Relaxed structures from a DFT study of Bi on As's site at the extrinsic stacking fault on (111) in GaAs (F-43m)

They can include metastable forms, forms that only their symmetry keeps from distorting, and reference structures, such as a clean host or a free molecule. Many lattices were held, and may come from another functional. Learned potentials proposed many of the starting structures, and made any amorphous part.

A periodic cell with the fault and a point defect at one site (83 As, 1 Bi and 84 Ga atoms), relaxed in r2SCAN:
168
Lattice="12.0318 -6.9465 0 0 13.8931 0 0 0 22.9622" pbc="T T T"
As 10.023 -3.472 2.432
As 0.001 -0.001 2.431
As 4.011 0 2.432
As 8.02 0 2.432
As 12.029 0 2.431
As 2.006 3.471 2.432
As 6.016 3.472 2.432
As 10.03 3.474 2.432
As 4.011 6.944 2.432
As 8.025 6.947 2.432
As 2.006 10.415 2.432
As 6.016 10.415 2.431
Ga 12.029 -4.629 3.242
Ga 6.015 -1.163 3.242
Ga 8.025 2.318 3.242
Ga 2.002 5.789 3.242
Ga 6.021 5.789 3.242
Ga 2.007 12.73 3.242
Ga 8.022 -4.632 3.252
Ga 10.026 -1.158 3.251
Ga 4.011 2.315 3.255
Ga 10.029 5.788 3.251
Ga 0.001 9.261 3.252
Ga 4.011 9.259 3.251
As 8.021 -4.631 5.707
As 12.023 -4.627 5.693
As 6.017 -1.169 5.693
As 10.027 -1.158 5.706
As 4.011 2.315 5.709
As 8.03 2.319 5.693
As 1.997 5.794 5.693
As 6.025 5.794 5.693
As 10.028 5.789 5.706
As 0 9.261 5.707
As 4.011 9.261 5.706
As 2.004 12.724 5.693
Ga 10.026 -5.789 6.53
Ga 4.011 -2.316 6.528
Ga 8.023 -2.316 6.53
Ga 1.988 1.147 6.498
Ga 6.034 1.147 6.498
Ga 10.027 1.157 6.53
Ga 0.001 4.631 6.528
Ga 8.022 4.631 6.528
Ga 4.011 4.651 6.498
Ga 2.007 8.105 6.53
Ga 6.016 8.105 6.53
Ga 0 11.576 6.53
As 10.027 -5.788 9
As 8.02 -2.316 9
As 12.028 -2.313 8.999
As 1.978 1.142 8.957
As 6.043 1.142 8.957
As 10.026 1.158 9
As 8.025 4.633 8.999
As 4.01 4.662 8.957
As 2.005 8.103 9
As 6.016 8.103 9
As 0.001 11.577 9
As 4.01 11.572 8.999
Ga 4.009 2.314 9.634
Ga 8.021 -4.632 9.818
Ga 12.03 -4.625 9.822
Ga 6.012 -1.162 9.821
Ga 10.022 -1.156 9.826
Ga 8.023 2.321 9.821
Ga 2 5.787 9.821
Ga 6.021 5.787 9.821
Ga 10.03 5.791 9.826
Ga 0 9.261 9.818
Ga 4.011 9.257 9.826
Ga 2.009 12.73 9.822
As 8.022 -4.631 12.269
As 11.983 -4.629 12.279
As 6.039 -1.201 12.279
As 10.02 -1.154 12.281
Bi 4.011 2.315 12.269
As 8.071 2.316 12.279
As 1.98 5.83 12.279
As 6.042 5.83 12.279
As 10.033 5.792 12.281
As 0.001 9.261 12.27
As 4.011 9.255 12.281
As 1.983 12.692 12.28
Ga 9.997 -3.468 13.102
Ga 0.003 0.001 13.113
Ga 8.018 0.001 13.114
Ga 12.012 0.022 13.103
Ga 10.057 3.478 13.102
Ga 4.011 6.943 13.113
Ga 8.042 6.969 13.102
Ga 1.996 10.39 13.103
Ga 6.025 10.391 13.102
Ga 4.011 -0.169 13.162
Ga 1.86 3.557 13.162
Ga 6.163 3.557 13.161
As 10.021 -3.47 15.574
As 0.006 0.003 15.582
As 4.011 -0.032 15.614
As 8.017 0.003 15.583
As 12.027 0.004 15.574
As 1.978 3.49 15.614
As 6.045 3.489 15.612
As 10.033 3.475 15.574
As 4.012 6.941 15.583
As 8.028 6.95 15.574
As 2.006 10.413 15.574
As 6.018 10.413 15.573
Ga 8.022 -4.631 16.399
Ga 12.017 -4.631 16.415
Ga 6.024 -1.172 16.415
Ga 10.024 -1.156 16.396
Ga 4.013 2.316 16.367
Ga 8.038 2.316 16.416
Ga 1.998 5.803 16.416
Ga 6.025 5.802 16.416
Ga 10.031 5.79 16.396
Ga 0.002 9.262 16.399
Ga 4.012 9.259 16.396
Ga 1.998 12.721 16.416
As 4.012 2.315 18.831
As 8.022 -4.632 18.853
As 12.026 -4.634 18.864
As 6.022 -1.164 18.864
As 10.027 -1.159 18.851
As 8.029 2.312 18.864
As 2.004 5.795 18.864
As 6.018 5.795 18.864
As 10.027 5.788 18.851
As 0.001 9.261 18.854
As 4.011 9.261 18.852
As 2 12.73 18.864
Ga 8.027 -2.318 19.675
Ga 2.009 1.159 19.664
Ga 6.015 1.158 19.664
Ga 10.032 1.154 19.675
Ga -0.001 4.631 19.671
Ga 4.011 4.628 19.664
Ga 8.024 4.631 19.672
Ga 12.028 4.628 19.675
Ga 2.007 8.109 19.675
Ga 6.016 8.109 19.675
Ga 10.023 8.101 19.675
Ga 4.011 11.575 19.671
As 8.022 -2.317 22.127
As 2.007 1.157 22.12
As 6.015 1.157 22.12
As 10.028 1.156 22.127
As 0 4.63 22.126
As 4.011 4.628 22.12
As 8.023 4.63 22.126
As 2.006 8.104 22.127
As 6.017 8.103 22.127
As 10.026 8.103 22.127
As 0 11.575 22.127
As 4.011 11.576 22.126
Ga 10.026 -3.474 22.942
Ga 0.002 -0.001 22.938
Ga 4.011 0 22.94
Ga 8.021 -0.001 22.94
Ga 2.007 3.472 22.94
Ga 6.016 3.472 22.939
Ga 10.028 3.472 22.942
Ga 0 6.946 22.941
Ga 4.011 6.944 22.94
Ga 8.023 6.946 22.942
Ga 2.006 10.418 22.942
Ga 6.016 10.418 22.941

A periodic cell with the fault and a point defect at one site (83 As, 1 Bi and 84 Ga atoms), relaxed in r2SCAN:
168
Lattice="12.0318 -6.9465 0 0 13.8931 0 0 0 22.9622" pbc="T T T"
As 6.012 -3.472 2.435
As 10.011 -3.464 2.412
As 0 -0.001 2.424
As 4.011 -0.001 2.425
As 8.017 0.002 2.436
As 2.006 3.473 2.425
As 6.032 3.482 2.411
As 10.03 3.475 2.436
As 0 6.942 2.435
As 4.011 6.941 2.436
As 8.025 6.948 2.436
As 2.006 10.401 2.412
Ga 8.019 -4.628 3.249
Ga 12.013 -4.62 3.216
Ga 10.023 -1.157 3.249
Ga 4.031 2.326 3.215
Ga 8.025 2.318 3.249
Ga 6.021 5.79 3.249
Ga 0.002 9.258 3.249
Ga 4.01 9.257 3.249
Ga 2.006 12.713 3.216
Ga 6.013 -1.156 3.254
Ga 2.005 5.784 3.255
Ga 10.031 5.791 3.254
As 8.019 -4.628 5.705
As 12.007 -4.617 5.659
As 6.012 -1.157 5.712
As 10.022 -1.158 5.705
As 4.036 2.329 5.659
As 8.023 2.319 5.705
As 2.006 5.784 5.712
As 6.02 5.787 5.705
As 10.03 5.79 5.712
As 0.002 9.257 5.705
As 4.009 9.258 5.705
As 2.006 12.705 5.66
Ga 2.006 1.157 6.346
Ga 10.025 -5.784 6.529
Ga 8.018 -2.314 6.535
Ga 12.027 -2.317 6.53
Ga 6.019 1.162 6.53
Ga 10.026 1.157 6.528
Ga 4.016 4.63 6.531
Ga 8.026 4.633 6.535
Ga 2.006 8.1 6.535
Ga 6.016 8.103 6.529
Ga 0.003 11.572 6.53
Ga 4.008 11.573 6.53
As 8.014 -2.312 9.005
As 12.003 -2.276 9.004
Bi 2.004 1.158 8.998
As 6.067 1.161 9.004
As 10.026 1.157 8.999
As 8.03 4.635 9.005
As 12.011 4.583 9.003
As 4.041 4.671 9.004
As 2.005 8.094 9.005
As 6.015 8.104 8.999
As 9.976 8.108 9.003
As 4.032 11.531 9.004
Ga 6.011 -1.156 9.829
Ga 10.003 -1.138 9.828
Ga 8.051 2.325 9.828
Ga 12.025 2.283 9.828
Ga 2.006 5.781 9.83
Ga 6.039 5.809 9.829
Ga 10.032 5.79 9.829
Ga 4.016 9.23 9.829
Ga 7.991 9.27 9.828
Ga 11.882 -4.547 9.885
Ga 4.158 2.398 9.884
Ga 2.005 12.564 9.884
As 8.018 -4.627 12.283
As 12.004 -4.616 12.319
As 6.019 -1.159 12.281
As 10.021 -1.158 12.283
As 4.039 2.33 12.319
As 8.026 2.32 12.283
As 2.006 5.79 12.282
As 6.023 5.789 12.284
As 10.025 5.787 12.281
As 0.003 9.255 12.283
As 4.009 9.255 12.284
As 2.006 12.702 12.319
Ga 10.007 -3.463 13.139
Ga 4.015 -0.004 13.102
Ga 8.022 0.005 13.106
Ga 12.027 -0.004 13.107
Ga 2.006 3.478 13.101
Ga 6.035 3.483 13.139
Ga 10.032 3.469 13.106
Ga 4.017 6.943 13.107
Ga 12.028 6.942 13.101
Ga 8.021 6.952 13.107
Ga 2.006 10.396 13.139
Ga 6.011 10.416 13.106
As 10.016 -3.467 15.599
As 0.002 0 15.571
As 4.01 0 15.572
As 8.019 0.004 15.576
As 2.006 3.471 15.572
As 6.028 3.48 15.599
As 10.032 3.473 15.576
As -0.001 6.942 15.576
As 4.014 6.942 15.576
As 8.025 6.95 15.576
As 2.006 10.407 15.599
As 6.012 10.42 15.576
Ga 6.015 -1.157 16.392
Ga 10.023 -1.15 16.404
Ga -0.001 2.316 16.393
Ga 4.014 2.316 16.393
Ga 8.031 2.316 16.404
Ga 12.029 2.308 16.404
Ga 2.006 5.785 16.392
Ga 6.022 5.796 16.404
Ga 10.031 5.79 16.392
Ga 4.016 9.254 16.404
Ga 8.014 9.263 16.404
Ga 2.006 12.733 16.394
As 2.006 -1.158 18.848
As 6.014 -1.157 18.845
As 0.001 2.315 18.847
As 4.011 2.315 18.847
As 2.006 5.785 18.845
As 10.03 5.79 18.845
As 10.025 -1.154 18.856
As 8.026 2.316 18.856
As 12.031 2.311 18.856
As 6.019 5.792 18.856
As 4.013 9.258 18.856
As 8.017 9.262 18.856
Ga 10.026 -5.788 19.663
Ga 4.011 -2.316 19.663
Ga 8.018 -2.313 19.664
Ga 2.006 1.158 19.665
Ga 6.017 1.158 19.663
Ga 10.027 1.158 19.678
Ga 0 4.63 19.663
Ga 4.012 4.631 19.663
Ga 8.027 4.634 19.663
Ga 2.006 8.098 19.664
Ga 6.017 8.104 19.679
Ga 0.001 11.576 19.663
As 10.026 -5.788 22.117
As 8.014 -2.311 22.117
As 2.006 1.158 22.119
As 6.017 1.158 22.117
As 10.027 1.158 22.131
As -0.001 4.63 22.117
As 4.012 4.631 22.117
As 8.029 4.635 22.117
As 2.006 8.095 22.117
As 6.016 8.104 22.132
As 0.001 11.576 22.117
As 4.01 11.576 22.117
Ga 6.014 -3.472 22.941
Ga 10.019 -3.469 22.924
Ga 0 -0.001 22.933
Ga 4.013 -0.001 22.934
Ga 8.019 0.001 22.942
Ga 2.006 3.474 22.934
Ga 6.024 3.477 22.923
Ga 10.03 3.475 22.942
Ga 0.001 6.943 22.941
Ga 4.011 6.943 22.942
Ga 8.025 6.948 22.942
Ga 2.006 10.41 22.924

A periodic cell with the fault and a point defect at one site (83 As, 1 Bi and 84 Ga atoms), relaxed in r2SCAN:
168
Lattice="12.0318 -6.9465 0 0 13.8931 0 0 0 22.9622" pbc="T T T"
As 12.031 -6.946 2.435
As 6.018 -3.475 2.444
As 10.025 -3.474 2.439
As 4.009 0.001 2.44
As 8.02 0 2.431
As 2.005 3.472 2.44
As 6.012 3.471 2.444
As 10.027 3.473 2.439
As -0.001 6.95 2.444
As 4.01 6.946 2.431
As 8.02 6.947 2.439
As 2.003 10.42 2.44
Ga 8.021 -4.632 3.259
Ga 2.004 -1.157 3.254
Ga 6.017 -1.156 3.251
Ga 10.023 -1.157 3.251
Ga -0.001 2.315 3.254
Ga 4.009 2.315 3.26
Ga 8.021 2.313 3.251
Ga 2.007 5.79 3.252
Ga 6.013 5.79 3.251
Ga 10.026 5.789 3.254
Ga -0.001 9.263 3.259
Ga 4.009 9.259 3.251
As 8.02 -4.631 5.711
As 2.005 -1.159 5.708
As 6.019 -1.157 5.704
As 10.022 -1.156 5.704
As -0.001 2.315 5.708
As 4.01 2.315 5.711
As 8.02 2.31 5.704
As 2.008 5.79 5.705
As 6.011 5.789 5.704
As 10.025 5.788 5.707
As -0.001 9.261 5.711
As 4.01 9.257 5.704
Ga 10.024 -5.788 6.53
Ga 4.016 -2.32 6.517
Ga 8.022 -2.316 6.533
Ga 2.006 1.158 6.53
Ga 6.015 1.156 6.533
Ga 10.026 1.158 6.533
Ga 0 4.638 6.517
Ga 4.009 4.63 6.534
Ga 8.015 4.627 6.517
Ga 2.005 8.104 6.533
Ga 6.016 8.103 6.533
Ga -0.001 11.575 6.53
As 10.027 -5.79 8.996
As 8.024 -2.317 9.002
As 2.005 1.156 8.996
As 6.014 1.154 9.003
As 10.026 1.159 9.002
As 0 4.648 8.98
As 4.008 4.629 9.003
As 8.006 4.621 8.979
As 2.007 8.106 9.003
As 6.018 8.101 9.002
As 0 11.576 8.996
As 4.026 11.567 8.98
Ga 8.024 -4.634 9.823
Ga 6.018 -1.162 9.819
Ga 10.027 -1.156 9.82
Ga 0 2.337 9.789
Ga 4.008 2.312 9.824
Ga 8.018 2.313 9.819
Ga 2.005 5.79 9.82
Ga 6.014 5.785 9.82
Ga 10.007 5.776 9.789
Ga 0 9.264 9.823
Ga 4.014 9.26 9.819
Ga 2.025 12.723 9.789
As 2.031 -1.173 12.23
As 0.002 2.342 12.23
As 10.004 5.774 12.23
As 8.025 -4.633 12.279
As 6.019 -1.162 12.273
As 10.03 -1.156 12.273
As 4.009 2.313 12.28
As 8.019 2.314 12.273
As 2.005 5.79 12.273
As 6.016 5.784 12.273
As 0.002 9.264 12.279
As 4.015 9.261 12.273
Ga 0 -0.001 12.918
Ga 6.019 -3.476 13.102
Ga 10.031 -3.471 13.099
Ga 4.013 -0.005 13.099
Ga 8.022 -0.002 13.096
Ga 2.004 3.475 13.099
Ga 6.015 3.47 13.103
Ga 10.023 3.472 13.098
Ga 0.001 6.948 13.103
Ga 4.012 6.945 13.096
Ga 8.021 6.941 13.099
Ga 2.011 10.419 13.098
As 6.025 -3.478 15.572
As 10.008 -3.427 15.573
Bi 0 0 15.569
As 4.062 -0.006 15.572
As 8.022 -0.001 15.565
As 9.998 3.431 15.572
As 2.027 3.519 15.573
As 6.01 3.468 15.573
As 4.012 6.946 15.566
As 7.972 6.94 15.573
As 0.002 6.955 15.572
As 2.036 10.379 15.572
Ga 8.028 -4.634 16.396
Ga 6.048 -1.168 16.395
Ga 10.021 -1.127 16.395
Ga 4.008 2.312 16.397
Ga 8 2.293 16.395
Ga 2.014 5.82 16.396
Ga 5.987 5.779 16.395
Ga 4.036 9.241 16.395
Ga 0.002 9.267 16.396
Ga 2.154 -1.243 16.455
Ga 0.002 2.485 16.456
Ga 9.88 5.703 16.455
As 8.019 -4.63 18.849
As 0 9.259 18.85
As 2.033 -1.174 18.893
As 6.019 -1.162 18.853
As 10.029 -1.153 18.853
As 0 2.348 18.893
As 4.013 2.317 18.851
As 8.016 2.314 18.853
As 2.004 5.794 18.853
As 6.013 5.784 18.853
As 9.999 5.772 18.893
As 4.016 9.262 18.853
Ga 10.021 -5.785 19.668
Ga 4.031 -2.327 19.703
Ga 8.026 -2.313 19.669
Ga 2.012 1.161 19.669
Ga 6.016 1.153 19.67
Ga 10.023 1.16 19.669
Ga 4.007 4.634 19.67
Ga 8.002 4.619 19.703
Ga 0.001 4.654 19.704
Ga 2.01 8.107 19.67
Ga 6.017 8.099 19.669
Ga 0.001 11.571 19.668
As 10.025 -5.788 22.125
As 8.023 -2.317 22.125
As 2.005 1.159 22.126
As 6.013 1.156 22.126
As 10.026 1.16 22.125
As 4.008 4.63 22.126
As 8.01 4.625 22.15
As 2.005 8.107 22.126
As 6.018 8.103 22.125
As -0.001 11.577 22.125
As 4.02 -2.321 22.15
As 0 4.643 22.151
Ga 10.026 -3.473 22.947
Ga -0.001 0 22.941
Ga 4.01 0.001 22.948
Ga 8.021 0 22.939
Ga 2.006 3.474 22.948
Ga 10.026 3.473 22.947
Ga 4.01 6.947 22.94
Ga 8.02 6.947 22.947
Ga 2.005 10.42 22.947
Ga 6.024 -3.478 22.954
Ga 6.007 3.468 22.954
Ga 0 6.957 22.954

A periodic cell with the fault and a point defect at one site (83 As, 1 Bi and 84 Ga atoms), relaxed in r2SCAN:
168
Lattice="12.0318 -6.9465 0 0 13.8931 0 0 0 22.9622" pbc="T T T"
As 6.016 -3.473 2.43
As 10.028 -3.473 2.431
As 4.011 -0.031 2.387
As 8.025 -0.002 2.433
As 1.979 3.489 2.387
As 6.043 3.489 2.387
As 10.026 3.474 2.431
As 0 6.946 2.43
As 8.022 6.945 2.431
As 12.029 6.945 2.433
As 4.011 6.951 2.433
As 2.007 10.42 2.431
Ga 4.011 2.316 3.059
Ga 8.022 -4.631 3.245
Ga 0.001 9.262 3.245
Ga 6.022 -1.157 3.252
Ga 10.031 -1.16 3.257
Ga -0.001 2.311 3.252
Ga 8.024 2.311 3.251
Ga 2.009 5.793 3.251
Ga 6.013 5.793 3.251
Ga 10.024 5.787 3.257
Ga 4.012 9.266 3.257
Ga 2.001 12.736 3.251
As 8.022 -4.631 5.699
As 11.983 -4.632 5.712
As 6.043 -1.199 5.712
As 10.033 -1.161 5.714
Bi 4.01 2.317 5.698
As 8.071 2.313 5.712
As 1.983 5.833 5.712
As 6.04 5.833 5.711
As 10.02 5.785 5.713
As 0.001 9.262 5.7
As 4.012 9.27 5.714
As 1.98 12.693 5.712
Ga 4.012 -2.311 6.546
Ga 8.043 -2.339 6.535
Ga 10.058 1.152 6.536
Ga 0.004 4.63 6.546
Ga 8.019 4.629 6.546
Ga 12.012 4.608 6.534
Ga 1.997 8.135 6.535
Ga 6.027 8.134 6.535
Ga 9.997 8.098 6.534
Ga 1.86 1.074 6.595
Ga 6.162 1.074 6.594
Ga 4.012 4.801 6.594
As 4.011 -2.31 9.015
As 8.026 -2.319 9.006
As 1.978 1.142 9.047
As 6.044 1.142 9.046
As 10.033 1.155 9.007
As 0.005 4.629 9.015
As 8.016 4.628 9.014
As 12.027 4.627 9.006
As 4.011 4.663 9.046
As 2.005 8.111 9.006
As 6.017 8.111 9.007
As 10.021 8.102 9.006
Ga 8.022 -4.631 9.831
Ga 12.016 -4.631 9.847
Ga 6.023 -1.172 9.847
Ga 10.029 -1.16 9.828
Ga 4.012 2.315 9.801
Ga 8.037 2.315 9.848
Ga 1.997 5.802 9.847
Ga 6.024 5.803 9.847
Ga 10.023 5.787 9.827
Ga 0 9.262 9.831
Ga 4.011 9.265 9.828
Ga 1.997 12.721 9.847
As 8.022 -4.631 12.284
As 12.025 -4.628 12.294
As 6.017 -1.166 12.294
As 10.027 -1.158 12.281
As 4.011 2.315 12.263
As 8.029 2.319 12.294
As 1.999 5.793 12.294
As 6.023 5.793 12.294
As 10.027 5.788 12.281
As 0 9.262 12.284
As 4.011 9.262 12.281
As 2.005 12.727 12.294
Ga 10.021 -3.47 13.113
Ga 4.01 0.002 13.1
Ga 8.022 -0.001 13.104
Ga 12.026 0.003 13.112
Ga 2.007 3.472 13.1
Ga 6.014 3.472 13.101
Ga 10.032 3.477 13.113
Ga 4.011 6.947 13.104
Ga 8.027 6.949 13.112
Ga 2.006 10.413 13.113
Ga 6.016 10.413 13.112
Ga -0.001 13.892 13.103
As 10.025 -3.471 15.579
As 0.002 0.001 15.57
As 4.011 0.001 15.57
As 8.02 0.001 15.57
As 12.029 0.002 15.578
As 2.007 3.472 15.57
As 6.015 3.472 15.57
As 10.029 3.475 15.579
As 4.011 6.945 15.57
As 8.024 6.948 15.578
As 2.006 10.417 15.579
As 6.016 10.416 15.578
Ga 8.022 -4.631 16.399
Ga 2.006 -1.158 16.389
Ga 6.016 -1.158 16.389
Ga 10.023 -1.154 16.392
Ga 0.001 2.315 16.389
Ga 4.011 2.316 16.393
Ga 8.021 2.316 16.389
Ga 2.005 5.789 16.389
Ga 6.017 5.788 16.389
Ga 10.032 5.791 16.392
Ga 0.001 9.262 16.399
Ga 4.012 9.257 16.392
As 2.007 -1.158 18.842
As 6.015 -1.159 18.842
As 10.019 -1.153 18.843
As 0 2.316 18.843
As 4.011 2.316 18.847
As 8.021 2.316 18.842
As 2.004 5.789 18.842
As 6.017 5.788 18.842
As 10.034 5.793 18.842
As 4.011 9.253 18.842
As 8.022 -4.631 18.852
As 0 9.262 18.852
Ga 12.024 -2.311 19.648
Ga 8.03 4.635 19.648
Ga 4.011 11.569 19.648
Ga 10.029 -5.787 19.664
Ga 8.019 -2.315 19.665
Ga 2.005 1.157 19.66
Ga 6.018 1.156 19.66
Ga 10.024 1.16 19.664
Ga 4.01 4.633 19.66
Ga 2.005 8.102 19.665
Ga 6.017 8.101 19.664
Ga 0.003 11.578 19.664
As 10.029 -5.787 22.12
As 8.019 -2.315 22.12
As 12.016 -2.306 22.097
As 2.006 1.158 22.114
As 6.017 1.158 22.114
As 10.025 1.16 22.12
As 4.011 4.632 22.114
As 8.038 4.64 22.097
As 2.005 8.102 22.12
As 6.018 8.101 22.12
As 0.004 11.578 22.12
As 4.012 11.559 22.097
Ga 10.025 -3.471 22.937
Ga 0.002 0.001 22.937
Ga 4.012 -0.024 22.905
Ga 8.021 0.001 22.938
Ga 12.03 0.001 22.936
Ga 1.985 3.486 22.904
Ga 6.037 3.485 22.904
Ga 10.029 3.476 22.936
Ga 4.011 6.945 22.938
Ga 8.025 6.947 22.936
Ga 2.008 10.417 22.937
Ga 6.016 10.417 22.935

A periodic cell with the fault and a point defect at one site (83 As, 1 Bi and 84 Ga atoms), relaxed in r2SCAN:
168
Lattice="12.0318 -6.9465 0 0 13.8931 0 0 0 22.9622" pbc="T T T"
As 6.022 -3.477 2.436
As 10.004 -3.43 2.437
Bi 0 0 2.434
As 4.061 -0.002 2.437
As 8.022 -0.001 2.429
As 10.001 3.431 2.437
As 2.03 3.517 2.437
As 6.011 3.469 2.435
As 4.011 6.946 2.429
As 7.972 6.944 2.438
As 0.001 6.953 2.435
As 2.032 10.378 2.437
Ga 8.024 -4.633 3.262
Ga 2.153 -1.243 3.315
Ga 6.046 -1.166 3.256
Ga 10.02 -1.128 3.256
Ga 4.01 2.314 3.262
Ga 8 2.294 3.256
Ga 0.001 2.486 3.315
Ga 9.88 5.703 3.315
Ga 2.014 5.818 3.256
Ga 5.987 5.78 3.256
Ga 4.033 9.241 3.256
Ga 0.001 9.264 3.262
As 8.019 -4.63 5.715
As 6.019 -1.162 5.714
As 10.029 -1.154 5.714
As 4.014 2.317 5.715
As 8.016 2.315 5.714
As 2.004 5.793 5.714
As 6.014 5.784 5.714
As 0 9.258 5.715
As 4.017 9.262 5.714
As 2.034 -1.174 5.753
As 0.001 2.348 5.753
As 10 5.772 5.753
Ga 10.022 -5.786 6.535
Ga 8.027 -2.311 6.539
Ga 2.011 1.16 6.535
Ga 6.018 1.152 6.538
Ga 10.021 1.159 6.538
Ga 4.007 4.635 6.539
Ga 2.012 8.106 6.539
Ga 6.015 8.098 6.539
Ga 0.002 11.571 6.536
Ga 4.031 -2.327 6.572
Ga 8.003 4.619 6.572
Ga 0.001 4.654 6.572
As 10.027 -5.789 9.006
As 4.022 -2.322 9.032
As 8.025 -2.316 9.008
As 2.006 1.157 9.006
As 6.014 1.155 9.007
As 10.026 1.16 9.007
As 0 4.643 9.032
As 4.008 4.63 9.007
As 8.011 4.625 9.031
As 2.007 8.107 9.008
As 6.018 8.102 9.008
As 0 11.577 9.006
Ga 8.023 -4.632 9.827
Ga 2.007 -1.159 9.826
Ga 6.024 -1.157 9.834
Ga 10.022 -1.152 9.834
Ga 0 2.317 9.826
Ga 4.009 2.314 9.827
Ga 8.018 2.308 9.834
Ga 2.01 5.794 9.834
Ga 6.008 5.789 9.834
Ga 10.025 5.787 9.826
Ga 0 9.263 9.827
Ga 4.014 9.254 9.834
As 8.021 -4.631 12.279
As 2.006 -1.158 12.278
As 6.02 -1.155 12.283
As 10.023 -1.156 12.283
As 0.001 2.315 12.278
As 4.012 2.316 12.278
As 8.022 2.311 12.283
As 2.01 5.791 12.283
As 6.013 5.791 12.283
As 10.028 5.789 12.278
As 0.001 9.261 12.278
As 4.011 9.258 12.283
Ga 6.014 -3.472 13.099
Ga 10.027 -3.473 13.099
Ga 0 0 13.102
Ga 4.011 0 13.099
Ga 8.022 0 13.113
Ga 2.006 3.473 13.099
Ga 6.019 3.474 13.098
Ga 10.026 3.473 13.099
Ga 0 6.944 13.098
Ga 4.011 6.946 13.113
Ga 8.021 6.946 13.099
Ga 2.006 10.419 13.099
As 6.01 -3.47 15.565
As 10.026 -3.474 15.567
As 0.001 0 15.571
As 4.012 0.001 15.567
As 8.022 0 15.578
As 2.007 3.473 15.567
As 6.023 3.477 15.564
As 10.028 3.472 15.567
As 0.001 6.939 15.564
As 4.012 6.946 15.578
As 8.021 6.947 15.567
As 2.006 10.419 15.567
Ga 8.014 -4.627 16.375
Ga 2.008 -1.158 16.386
Ga 6.015 -1.157 16.391
Ga 10.028 -1.16 16.391
Ga 0.001 2.317 16.386
Ga 4.019 2.32 16.375
Ga 8.024 2.317 16.391
Ga 2.006 5.787 16.391
Ga 6.019 5.789 16.391
Ga 10.026 5.788 16.386
Ga 0.001 9.253 16.375
Ga 4.01 9.263 16.391
As 8.006 -4.622 18.824
As 2.005 -1.158 18.84
As 6.015 -1.157 18.846
As 10.027 -1.161 18.846
As 0 2.315 18.839
As 4.027 2.324 18.823
As 8.025 2.316 18.846
As 2.007 5.786 18.846
As 6.019 5.79 18.846
As 10.027 5.789 18.839
As 0.001 9.244 18.824
As 4.009 9.263 18.846
Ga 10.006 -5.777 19.631
Ga 2.027 1.169 19.631
Ga 0.001 11.554 19.631
Ga 4.009 -2.314 19.662
Ga 8.02 -2.315 19.661
Ga 6.019 1.159 19.661
Ga 10.028 1.155 19.661
Ga 0.001 4.628 19.661
Ga 4.014 4.631 19.661
Ga 8.024 4.632 19.662
Ga 2.006 8.102 19.661
Ga 6.015 8.106 19.661
As 10.001 -5.774 22.076
As 4.014 -2.317 22.119
As 8.022 -2.317 22.118
As 2.032 1.173 22.076
As 6.016 1.158 22.118
As 10.028 1.157 22.118
As 0 4.634 22.119
As 4.011 4.63 22.118
As 8.019 4.629 22.119
As 2.006 8.105 22.118
As 6.017 8.104 22.118
As 0.001 11.547 22.076
Ga 0.001 0 22.756
Ga 6.02 -3.475 22.941
Ga 10.031 -3.47 22.938
Ga 4.013 -0.005 22.939
Ga 8.022 0 22.935
Ga 2.003 3.477 22.938
Ga 6.014 3.472 22.941
Ga 10.023 3.474 22.938
Ga 0.001 6.95 22.941
Ga 4.012 6.946 22.935
Ga 8.02 6.942 22.939
Ga 2.011 10.421 22.939
